Relaxed structures: P63/mmc Mg(0001) on I4/mmm MoSi2(001)

12 cells of Mg(0001) on 10 of MoSi2(001), with [11-20] along [100]; the film is strained by +1.8% and −2.1% in the plane and +0.2% along its normal. The learned potential PET-MAD placed the film on the substrate, for up to three pairs of terminations. DFT then relaxed up to 6 Å on each side of the interface, with the rest of the substrate held and the rest of the film rigid, and the same atoms of each slab alone.

The interface (Mg60Mo30Si60), relaxed in r2SCAN+rVV10:
150
Lattice="6.3958 0 0 0 15.9895 0 0 0 35.84" pbc="T T F"
Si 1.601 1.596 6.567
Si 4.799 1.596 6.567
Si 1.601 4.794 6.567
Si 4.799 4.794 6.567
Si 1.601 7.992 6.567
Si 4.799 7.992 6.567
Si 1.601 11.19 6.567
Si 4.799 11.19 6.567
Si 1.601 14.388 6.567
Si 4.799 14.388 6.567
Mo 0 3.196 7.807
Mo 3.198 3.196 7.807
Mo 0 6.394 7.807
Mo 3.198 6.394 7.807
Mo 0 9.592 7.807
Mo 3.198 9.592 7.807
Mo 0 12.79 7.807
Mo 3.198 12.79 7.807
Mo 0 15.988 7.807
Mo 3.198 15.988 7.807
Si 1.599 1.598 9.063
Si 4.797 1.598 9.063
Si 1.599 4.795 9.063
Si 4.797 4.795 9.063
Si 1.599 7.993 9.063
Si 4.797 7.993 9.063
Si 1.599 11.191 9.063
Si 4.797 11.191 9.063
Si 1.599 14.389 9.063
Si 4.797 14.389 9.063
Si 0 0 10.367
Si 3.198 0 10.367
Si 0 3.198 10.367
Si 3.198 3.198 10.367
Si 0 6.396 10.367
Si 3.198 6.396 10.367
Si 0 9.594 10.367
Si 3.198 9.594 10.367
Si 0 12.792 10.367
Si 3.198 12.792 10.367
Mo 1.599 1.599 11.638
Mo 4.797 1.599 11.638
Mo 1.599 4.797 11.638
Mo 4.797 4.797 11.638
Mo 1.599 7.995 11.638
Mo 4.797 7.995 11.638
Mo 1.599 11.193 11.638
Mo 4.797 11.193 11.638
Mo 1.599 14.391 11.638
Mo 4.797 14.391 11.638
Si 0 9.594 12.937
Si 3.198 9.594 12.937
Si 0 3.194 12.953
Si 3.198 3.194 12.953
Si 0 6.394 12.952
Si 3.198 6.394 12.952
Si 0 12.8 12.964
Si 3.198 12.8 12.964
Si 0 15.986 12.973
Si 3.198 15.986 12.973
Si 1.599 7.978 14.243
Si 4.797 7.978 14.243
Si 1.599 1.596 14.285
Si 4.797 1.596 14.285
Si 1.599 4.811 14.251
Si 4.797 4.811 14.251
Si 1.599 11.196 14.252
Si 4.797 11.196 14.252
Si 1.599 14.387 14.291
Si 4.797 14.387 14.291
Mo 0 3.22 15.522
Mo 3.198 3.22 15.522
Mo 0 6.406 15.522
Mo 3.198 6.406 15.522
Mo 0 9.58 15.491
Mo 3.198 9.58 15.491
Mo 0 12.77 15.541
Mo 3.198 12.771 15.542
Mo 0 -0.001 15.565
Mo 3.198 -0.001 15.565
Si 1.599 4.786 16.783
Si 4.797 4.786 16.783
Si 1.599 8.082 16.8
Si 4.797 8.082 16.8
Si 1.599 11.04 16.808
Si 4.797 11.04 16.808
Si 1.599 14.372 16.836
Si 4.797 14.372 16.836
Si 1.599 1.699 16.864
Si 4.797 1.699 16.864
Mg 3.197 9.432 18.644
Mg 6.395 9.432 18.644
Mg 3.197 3.683 18.662
Mg 6.395 3.684 18.663
Mg 1.598 6.511 18.927
Mg 4.796 6.511 18.927
Mg 3.197 14.767 18.993
Mg 6.395 14.766 18.994
Mg 1.598 12.25 19.09
Mg 4.796 12.249 19.09
Mg 1.598 1.253 19.427
Mg 4.796 1.253 19.427
Mg 1.598 4.695 21.497
Mg 4.796 4.695 21.497
Mg 3.197 7.393 21.547
Mg 6.395 7.393 21.547
Mg 1.598 10.053 21.492
Mg 4.796 10.053 21.492
Mg 3.197 12.718 21.664
Mg 6.395 12.718 21.664
Mg 1.598 15.351 21.7
Mg 4.795 15.351 21.7
Mg 3.197 2.097 21.784
Mg 6.395 2.097 21.785
Mg 1.598 1.234 24.249
Mg 4.796 1.234 24.249
Mg 3.197 3.899 24.249
Mg 6.395 3.899 24.249
Mg 1.598 6.564 24.249
Mg 4.796 6.564 24.249
Mg 3.197 9.229 24.249
Mg 6.395 9.229 24.249
Mg 1.598 11.894 24.249
Mg 4.796 11.894 24.249
Mg 3.197 14.559 24.249
Mg 6.395 14.559 24.249
Mg 0 2.067 26.846
Mg 3.198 2.067 26.846
Mg 1.599 4.732 26.846
Mg 4.797 4.732 26.846
Mg 0 7.397 26.846
Mg 3.198 7.397 26.846
Mg 1.599 10.062 26.846
Mg 4.797 10.062 26.846
Mg 0 12.727 26.846
Mg 3.198 12.727 26.846
Mg 1.599 15.392 26.846
Mg 4.797 15.392 26.846
Mg 1.598 1.236 29.464
Mg 4.796 1.236 29.464
Mg 3.197 3.901 29.464
Mg 6.395 3.901 29.464
Mg 1.598 6.566 29.464
Mg 4.796 6.566 29.464
Mg 3.197 9.23 29.464
Mg 6.395 9.23 29.464
Mg 1.598 11.895 29.464
Mg 4.796 11.895 29.464
Mg 3.197 14.56 29.464
Mg 6.395 14.56 29.464

The strained slab of P63/mmc Mg(0001) alone (Mg60), relaxed in r2SCAN+rVV10:
60
Lattice="6.3958 0 0 0 15.9895 0 0 0 24" pbc="T T F"
Mg 1.596 1.258 6.789
Mg 4.793 1.258 6.79
Mg 3.194 3.924 6.794
Mg 6.392 3.924 6.791
Mg 1.594 6.588 6.789
Mg 4.793 6.59 6.787
Mg 3.192 9.252 6.791
Mg 6.39 9.256 6.791
Mg 1.596 11.919 6.794
Mg 4.795 11.916 6.793
Mg 3.195 14.581 6.788
Mg 6.394 14.582 6.788
Mg 3.197 2.077 9.407
Mg 6.394 2.076 9.404
Mg 1.597 4.741 9.407
Mg 4.796 4.743 9.407
Mg 3.196 7.407 9.405
Mg 6.395 7.408 9.405
Mg 1.598 10.073 9.407
Mg 4.795 10.071 9.406
Mg 3.198 12.736 9.409
Mg 6.395 12.738 9.407
Mg 1.598 15.401 9.406
Mg 4.796 15.402 9.405
Mg 1.596 1.255 11.998
Mg 4.794 1.255 11.998
Mg 3.195 3.92 11.998
Mg 6.393 3.92 11.998
Mg 1.596 6.585 11.998
Mg 4.794 6.585 11.998
Mg 3.195 9.25 11.998
Mg 6.393 9.25 11.998
Mg 1.596 11.915 11.998
Mg 4.794 11.915 11.998
Mg 3.195 14.58 11.998
Mg 6.393 14.58 11.998
Mg 3.196 2.089 14.595
Mg 6.394 2.089 14.595
Mg 1.597 4.753 14.595
Mg 4.795 4.753 14.595
Mg 3.196 7.418 14.595
Mg 6.394 7.418 14.595
Mg 1.597 10.083 14.595
Mg 4.795 10.083 14.595
Mg 3.196 12.748 14.595
Mg 6.394 12.748 14.595
Mg 1.597 15.413 14.595
Mg 4.795 15.413 14.595
Mg 1.596 1.257 17.213
Mg 4.794 1.257 17.213
Mg 3.195 3.922 17.213
Mg 6.393 3.922 17.213
Mg 1.596 6.587 17.213
Mg 4.794 6.587 17.213
Mg 3.195 9.252 17.213
Mg 6.393 9.252 17.213
Mg 1.596 11.917 17.213
Mg 4.794 11.917 17.213
Mg 3.195 14.582 17.213
Mg 6.393 14.582 17.213
